Relaxed structures: P6/mmm ThNi2(0001) on R-3c AlF3(01-12)

5 cells of ThNi2(0001) on 3 of AlF3(01-12), with [1-100] along [20-2-1]; the film is strained by +3.1% and −2.6% in the plane and −0.2% along its normal. The learned potential PET-MAD placed the film on the substrate, for up to three pairs of terminations. DFT then relaxed up to 6 Å on each side of the interface, with the rest of the substrate held and the rest of the film rigid, and the same atoms of each slab alone.

The interface (36 Al, 108 F, 40 Ni and 20 Th atoms), relaxed in r2SCAN+rVV10:
204
Lattice="4.7951 4.9969 0 -9.5902 4.9969 0 0 0 48" pbc="T T F"
F -0.484 1.122 6.566
F -5.279 6.119 6.566
F -0.484 6.119 6.566
F -3.277 2.048 7.947
F 1.519 2.048 7.947
F -8.485 4.502 7.892
F -3.69 4.502 7.892
F 1.106 4.502 7.892
F -3.277 7.045 7.947
Al 0.034 0.986 8.148
Al -4.761 5.983 8.148
Al 0.034 5.983 8.148
Al -2.402 3.463 8.497
Al 2.393 3.463 8.497
Al -2.402 8.46 8.497
F -6.164 4.879 8.61
F -1.369 4.879 8.61
F 3.426 4.879 8.61
F -0.945 2.482 8.659
F -5.74 7.479 8.659
F -0.945 7.479 8.659
F 0.468 0.884 10.002
F -4.327 5.881 10.002
F 0.468 5.881 10.002
F -2.943 3.39 10.141
F 1.852 3.39 10.141
F -2.943 8.387 10.141
F -1.443 1.811 11.442
F -5.755 4.304 11.439
F -0.96 4.304 11.439
F 3.835 4.304 11.439
F -6.238 6.808 11.442
F -1.443 6.808 11.442
Al 0.007 0.793 11.762
Al -2.393 3.288 11.841
Al 2.402 3.288 11.841
Al -4.788 5.79 11.762
Al 0.007 5.79 11.762
Al -2.393 8.285 11.841
F -3.839 2.273 12.158
F 0.956 2.273 12.158
F -8.149 4.771 12.158
F -3.354 4.771 12.158
F 1.441 4.771 12.158
F -3.839 7.269 12.158
F -0.485 0.692 13.538
F -1.913 3.191 13.538
F 2.882 3.191 13.538
F -5.28 5.689 13.538
F -0.485 5.689 13.538
F -1.913 8.187 13.538
F 1.441 1.61 14.917
F -3.839 4.108 14.917
F 0.956 4.108 14.917
F -3.354 6.607 14.917
F 1.441 6.607 14.917
F -3.839 9.105 14.917
Al 0 0.593 15.266
Al -2.398 3.092 15.266
Al 2.398 3.092 15.266
Al -4.795 5.59 15.266
Al 0 5.59 15.266
Al -2.398 8.088 15.266
F -0.957 2.075 15.616
F -6.236 4.573 15.616
F -1.441 4.573 15.616
F 3.354 4.573 15.616
F -5.752 7.072 15.616
F -0.957 7.072 15.616
F -2.882 2.993 16.995
F 1.913 2.993 16.995
F -9.106 5.491 16.995
F -4.311 5.491 16.995
F 0.485 5.491 16.995
F -2.882 7.99 16.995
F -1.441 1.412 18.374
F -5.752 3.911 18.374
F -0.957 3.911 18.374
F -6.236 6.409 18.374
F -1.441 6.409 18.374
F -5.752 8.908 18.374
Al 0 0.395 18.723
Al -2.398 2.894 18.723
Al 2.398 2.894 18.723
Al -4.795 5.392 18.723
Al 0 5.392 18.723
Al -2.398 7.891 18.723
F 0.957 1.877 19.073
F -8.149 4.376 19.073
F -3.354 4.376 19.073
F 1.441 4.376 19.073
F -3.839 6.874 19.073
F 0.956 6.874 19.073
F -0.485 0.297 20.452
F -1.913 2.795 20.452
F -5.28 5.293 20.452
F -0.485 5.293 20.452
F -6.708 7.792 20.452
F -1.913 7.792 20.452
F -3.855 3.713 21.827
F 0.937 3.714 21.828
F -8.16 6.202 21.839
F -3.36 6.21 21.816
F 1.435 6.206 21.816
F -3.857 8.71 21.819
Al -0.012 0.194 22.211
Al -2.409 2.696 22.161
Al 2.385 2.697 22.159
Al -4.8 5.2 22.201
Al -0.007 5.198 22.208
Al -2.409 7.698 22.158
F -0.969 1.684 22.545
F -6.244 4.179 22.532
F -1.455 4.178 22.538
F 3.333 4.178 22.53
F -5.758 6.688 22.528
F -0.962 6.69 22.528
F -2.937 2.588 23.878
F 1.892 2.603 23.878
F -4.326 5.124 23.942
F -2.924 7.605 23.873
F -9.154 5.07 23.959
F 0.471 5.109 23.952
F -5.684 3.448 25.194
F -0.916 3.428 25.177
F -1.484 5.96 25.215
F -1.519 0.942 25.254
F -6.29 5.957 25.253
F -5.708 8.408 25.311
Al -2.376 2.474 25.544
Al -2.359 7.487 25.541
Al -7.2 7.46 25.564
Al -0.06 4.938 25.734
Al -4.816 4.974 25.721
Al 4.751 4.96 25.764
F 0.858 1.559 25.94
F -3.25 4.008 25.952
F 1.502 3.986 25.954
F -3.819 6.508 26.005
F -3.257 8.999 25.975
F 0.945 6.513 26.062
F -1.927 2.418 27.293
F -6.908 7.253 27.332
F -1.861 7.36 27.265
Th 0.215 2.29 28.713
Th -2.618 5.248 28.68
Th -6.403 4.375 28.827
Th 1.113 6.171 28.81
Th -5.439 8.475 28.928
Ni -4.32 3.621 30.339
Ni 1.786 3.952 30.391
Ni -4.636 6.007 30.403
Ni -2.131 2.863 30.506
Ni -0.516 4.48 30.458
Ni -8.536 5.173 30.48
Ni 3.488 5.67 30.46
Ni -1.042 6.795 30.456
Ni -3.148 7.815 30.462
Ni -6.866 6.797 30.617
Th 0.304 2.311 32.424
Th -6.368 4.344 32.438
Th -2.6 5.313 32.411
Th 1.226 6.284 32.437
Th -5.409 8.365 32.461
Ni -1.293 0.686 34.288
Ni -1.93 2.967 34.289
Ni -4.17 3.684 34.288
Ni 1.906 3.966 34.289
Ni -0.334 4.683 34.288
Ni -8.643 4.965 34.289
Ni -4.807 5.965 34.289
Ni -7.047 6.682 34.288
Ni -0.971 6.964 34.289
Ni -3.211 7.681 34.288
Th 0.308 2.325 36.163
Th -6.405 4.324 36.163
Th -2.569 5.324 36.163
Th 1.267 6.323 36.163
Th -5.446 8.322 36.163
Ni -1.29 0.685 37.966
Ni -1.929 2.964 37.966
Ni -4.168 3.683 37.966
Ni 1.907 3.963 37.966
Ni -0.331 4.682 37.966
Ni -8.642 4.962 37.966
Ni -4.806 5.962 37.966
Ni -7.045 6.681 37.966
Ni -0.97 6.961 37.966
Ni -3.208 7.68 37.966
Th 0.314 2.326 39.925
Th -6.399 4.325 39.925
Th -2.563 5.324 39.925
Th 1.274 6.324 39.925
Th -5.44 8.322 39.925
Ni -1.285 0.683 41.611
Ni -1.923 2.958 41.609
Ni -4.162 3.681 41.611
Ni 1.913 3.958 41.609
Ni -0.326 4.68 41.611
Ni -8.636 4.957 41.609
Ni -4.8 5.957 41.609
Ni -7.04 6.679 41.611
Ni -0.964 6.956 41.609
Ni -3.204 7.678 41.611

The strained slab of P6/mmm ThNi2(0001) alone (40 Ni and 20 Th atoms), relaxed in r2SCAN+rVV10:
60
Lattice="4.7951 4.9969 0 -9.5902 4.9969 0 0 0 25.92" pbc="T T F"
Th 0.325 2.359 6.578
Th -6.388 4.357 6.578
Th -2.552 5.357 6.578
Th 1.284 6.356 6.578
Th -5.429 8.355 6.578
Ni -1.275 0.721 8.102
Ni -1.913 2.997 8.102
Ni -4.152 3.719 8.102
Ni 1.923 3.996 8.102
Ni -0.316 4.719 8.102
Ni -8.626 4.996 8.102
Ni -4.79 5.995 8.102
Ni -7.029 6.718 8.102
Ni -0.954 6.994 8.102
Ni -3.193 7.717 8.102
Th 0.322 2.359 10.124
Th -6.391 4.358 10.124
Th -2.555 5.357 10.124
Th 1.281 6.356 10.124
Th -5.432 8.355 10.124
Ni -1.277 0.719 11.976
Ni -1.914 3 11.977
Ni -4.154 3.717 11.976
Ni 1.922 3.999 11.977
Ni -0.318 4.717 11.976
Ni -8.627 4.999 11.977
Ni -4.791 5.998 11.977
Ni -7.031 6.716 11.976
Ni -0.955 6.998 11.977
Ni -3.195 7.715 11.976
Th 0.324 2.359 13.851
Th -6.389 4.358 13.851
Th -2.553 5.357 13.851
Th 1.283 6.356 13.851
Th -5.43 8.355 13.851
Ni -1.274 0.718 15.654
Ni -1.913 2.997 15.654
Ni -4.151 3.716 15.654
Ni 1.923 3.997 15.654
Ni -0.315 4.716 15.654
Ni -8.626 4.996 15.654
Ni -4.79 5.995 15.654
Ni -7.028 6.714 15.654
Ni -0.954 6.995 15.654
Ni -3.192 7.714 15.654
Th 0.331 2.36 17.613
Th -6.383 4.358 17.613
Th -2.546 5.358 17.613
Th 1.29 6.357 17.613
Th -5.423 8.356 17.613
Ni -1.269 0.716 19.298
Ni -1.907 2.992 19.297
Ni -4.146 3.715 19.298
Ni 1.929 3.991 19.297
Ni -0.31 4.714 19.298
Ni -8.62 4.991 19.297
Ni -4.784 5.99 19.297
Ni -7.023 6.713 19.298
Ni -0.948 6.989 19.297
Ni -3.187 7.712 19.298

The interface (36 Al, 108 F, 40 Ni and 20 Th atoms), relaxed in r2SCAN+rVV10:
204
Lattice="4.7951 4.9969 0 -9.5902 4.9969 0 0 0 50.4" pbc="T T F"
F -0.484 1.122 7.406
F -5.279 6.119 7.406
F -0.484 6.119 7.406
F -8.485 4.502 8.732
F -3.69 4.502 8.732
F 1.106 4.502 8.732
F -3.277 2.048 8.787
F 1.519 2.048 8.787
F -3.277 7.045 8.787
Al 0.034 0.986 8.988
Al -4.761 5.983 8.988
Al 0.034 5.983 8.988
Al -2.402 3.463 9.337
Al 2.393 3.463 9.337
Al -2.402 8.46 9.337
F -6.164 4.879 9.45
F -1.369 4.879 9.45
F 3.426 4.879 9.45
F -0.945 2.482 9.499
F -5.74 7.479 9.499
F -0.945 7.479 9.499
F 0.468 0.884 10.842
F -4.327 5.881 10.842
F 0.468 5.881 10.842
F -2.943 3.39 10.981
F 1.852 3.39 10.981
F -2.943 8.387 10.981
F -1.443 1.811 12.283
F -5.755 4.304 12.279
F -0.96 4.304 12.279
F 3.835 4.304 12.279
F -6.238 6.808 12.283
F -1.443 6.808 12.283
Al 0.007 0.793 12.602
Al -4.788 5.79 12.602
Al 0.007 5.79 12.602
Al -2.393 3.288 12.681
Al 2.402 3.288 12.681
Al -2.393 8.285 12.681
F -3.839 2.273 12.999
F 0.956 2.273 12.999
F -8.149 4.771 12.999
F -3.354 4.771 12.999
F 1.441 4.771 12.999
F -3.839 7.269 12.999
F -0.485 0.692 14.378
F -1.913 3.191 14.378
F 2.882 3.191 14.378
F -5.28 5.689 14.378
F -0.485 5.689 14.378
F -1.913 8.187 14.378
F 1.441 1.61 15.757
F -3.839 4.108 15.757
F 0.956 4.108 15.757
F -3.354 6.607 15.757
F 1.441 6.607 15.757
F -3.839 9.105 15.757
Al 0 0.593 16.106
Al -2.398 3.092 16.106
Al 2.398 3.092 16.106
Al -4.795 5.59 16.106
Al 0 5.59 16.106
Al -2.398 8.088 16.106
F -0.957 2.075 16.456
F -6.236 4.573 16.456
F -1.441 4.573 16.456
F 3.354 4.573 16.456
F -5.752 7.072 16.456
F -0.957 7.072 16.456
F -2.882 2.993 17.835
F 1.913 2.993 17.835
F -9.106 5.491 17.835
F -4.311 5.491 17.835
F 0.485 5.491 17.835
F -2.882 7.99 17.835
F -1.441 1.412 19.214
F -5.752 3.911 19.214
F -0.957 3.911 19.214
F -6.236 6.409 19.214
F -1.441 6.409 19.214
F -5.752 8.908 19.214
Al 0 0.395 19.564
Al -2.398 2.894 19.564
Al 2.398 2.894 19.564
Al -4.795 5.392 19.564
Al 0 5.392 19.564
Al -2.398 7.891 19.564
F 0.957 1.877 19.913
F -8.149 4.376 19.913
F -3.354 4.376 19.913
F 1.441 4.376 19.913
F -3.839 6.874 19.913
F 0.956 6.874 19.913
F -0.485 0.297 21.292
F -1.913 2.795 21.292
F -5.28 5.293 21.292
F -0.485 5.293 21.292
F -6.708 7.792 21.292
F -1.913 7.792 21.292
F -3.829 3.704 22.672
F 0.966 3.702 22.676
F -8.132 6.212 22.665
F -3.338 6.214 22.672
F 1.462 6.208 22.66
F -3.833 8.697 22.67
Al 0.014 0.196 23
Al -2.387 2.693 23.046
Al 2.409 2.693 23.049
Al -4.782 5.193 23
Al 0.015 5.194 22.999
Al -2.388 7.693 23.051
F -0.942 1.674 23.375
F -6.223 4.181 23.376
F -1.427 4.181 23.372
F 3.366 4.183 23.374
F -5.734 6.672 23.377
F -0.941 6.674 23.372
F -9.056 5.1 24.709
F -4.267 5.092 24.71
F 0.538 5.103 24.708
F -2.86 2.603 24.793
F 1.928 2.597 24.795
F -2.847 7.595 24.802
F -1.441 0.993 26.143
F -5.782 3.572 26.194
F -0.984 3.575 26.155
F -6.236 5.993 26.166
F -1.429 6.002 26.181
F -5.793 8.579 26.176
Al 0.015 0.016 26.389
Al -4.779 5.01 26.393
Al 0.021 5.01 26.388
Al -2.409 2.499 26.574
Al 2.375 2.497 26.582
Al -2.417 7.499 26.597
F -3.893 6.455 26.846
F 0.903 1.457 26.86
F -3.434 3.98 26.868
F 1.35 3.974 26.889
F 0.915 6.449 26.852
F -3.442 8.981 26.883
F -1.86 2.409 28.168
F -6.684 7.384 28.186
F -1.911 7.394 28.209
Ni -1.354 2.122 30.192
Ni -3.642 2.877 30.241
Ni 2.482 3.135 30.178
Ni 0.237 3.859 30.188
Ni 4.088 4.829 30.165
Ni -4.237 5.142 30.17
Ni -6.452 5.801 30.158
Ni -0.368 6.099 30.187
Ni -2.64 6.846 30.158
Ni -3.309 9.165 30.187
Th 0.868 1.479 31.847
Th -5.855 3.486 31.865
Th -1.998 4.491 31.862
Th 1.835 5.476 31.857
Th -4.881 7.459 31.85
Ni -3.606 2.83 33.846
Ni 0.237 3.834 33.848
Ni 4.071 4.836 33.838
Ni -4.263 5.104 33.839
Ni -6.497 5.836 33.843
Ni -0.418 6.113 33.85
Ni -3.288 9.101 33.838
Ni -1.366 2.117 33.858
Ni 2.476 3.117 33.851
Ni -2.661 6.824 33.853
Th 0.863 1.471 35.643
Th -5.85 3.47 35.643
Th -2.014 4.469 35.643
Th 1.822 5.469 35.643
Th -4.891 7.468 35.643
Ni -1.375 2.112 37.519
Ni -3.615 2.83 37.518
Ni 2.461 3.112 37.519
Ni 0.221 3.829 37.518
Ni 4.057 4.828 37.518
Ni -4.252 5.111 37.519
Ni -6.492 5.828 37.518
Ni -0.416 6.11 37.519
Ni -2.656 6.827 37.518
Ni -3.293 9.108 37.519
Th 0.858 1.47 39.315
Th -5.855 3.469 39.315
Th -2.019 4.468 39.315
Th 1.817 5.467 39.315
Th -4.896 7.466 39.315
Ni -1.366 2.111 41.333
Ni -3.604 2.831 41.33
Ni 2.47 3.111 41.333
Ni 0.232 3.83 41.33
Ni 4.068 4.83 41.33
Ni -4.244 5.109 41.333
Ni -6.481 5.829 41.33
Ni -0.407 6.109 41.333
Ni -2.645 6.828 41.33
Ni -3.285 9.107 41.333
Th 0.871 1.473 42.873
Th -5.842 3.472 42.873
Th -2.006 4.471 42.873
Th 1.83 5.471 42.873
Th -4.883 7.47 42.873

The strained slab of P6/mmm ThNi2(0001) alone (40 Ni and 20 Th atoms), relaxed in r2SCAN+rVV10:
60
Lattice="4.7951 4.9969 0 -9.5902 4.9969 0 0 0 25.92" pbc="T T F"
Ni -1.436 2.015 6.608
Ni -3.679 2.721 6.608
Ni 2.4 3.015 6.608
Ni 0.157 3.72 6.608
Ni 3.993 4.719 6.608
Ni -4.313 5.013 6.608
Ni -6.556 5.719 6.608
Ni -0.477 6.013 6.608
Ni -2.72 6.718 6.608
Ni -3.354 9.011 6.608
Th 0.8 1.371 8.277
Th -5.913 3.37 8.277
Th -2.077 4.369 8.277
Th 1.759 5.368 8.277
Th -4.954 7.367 8.277
Ni -1.436 2.011 10.274
Ni -3.674 2.732 10.274
Ni 2.401 3.011 10.274
Ni 0.162 3.731 10.274
Ni 3.999 4.73 10.274
Ni -4.313 5.009 10.274
Ni -6.551 5.73 10.274
Ni -0.477 6.009 10.274
Ni -2.714 6.729 10.274
Ni -3.354 9.007 10.274
Th 0.8 1.372 12.067
Th -5.914 3.371 12.067
Th -2.078 4.37 12.067
Th 1.758 5.37 12.067
Th -4.955 7.369 12.067
Ni -1.438 2.014 13.943
Ni -3.678 2.731 13.941
Ni 2.398 3.013 13.943
Ni 0.158 3.73 13.941
Ni 3.994 4.73 13.941
Ni -4.315 5.012 13.943
Ni -6.555 5.729 13.941
Ni -0.479 6.011 13.943
Ni -2.719 6.728 13.941
Ni -3.356 9.009 13.943
Th 0.795 1.371 15.739
Th -5.918 3.37 15.739
Th -2.082 4.369 15.739
Th 1.754 5.368 15.739
Th -4.959 7.367 15.739
Ni -1.43 2.012 17.757
Ni -3.668 2.732 17.753
Ni 2.406 3.012 17.757
Ni 0.169 3.731 17.753
Ni 4.005 4.731 17.753
Ni -4.307 5.011 17.757
Ni -6.545 5.73 17.753
Ni -0.471 6.01 17.757
Ni -2.709 6.729 17.753
Ni -3.348 9.008 17.757
Th 0.808 1.374 19.297
Th -5.906 3.373 19.297
Th -2.07 4.372 19.297
Th 1.766 5.372 19.297
Th -4.947 7.371 19.297
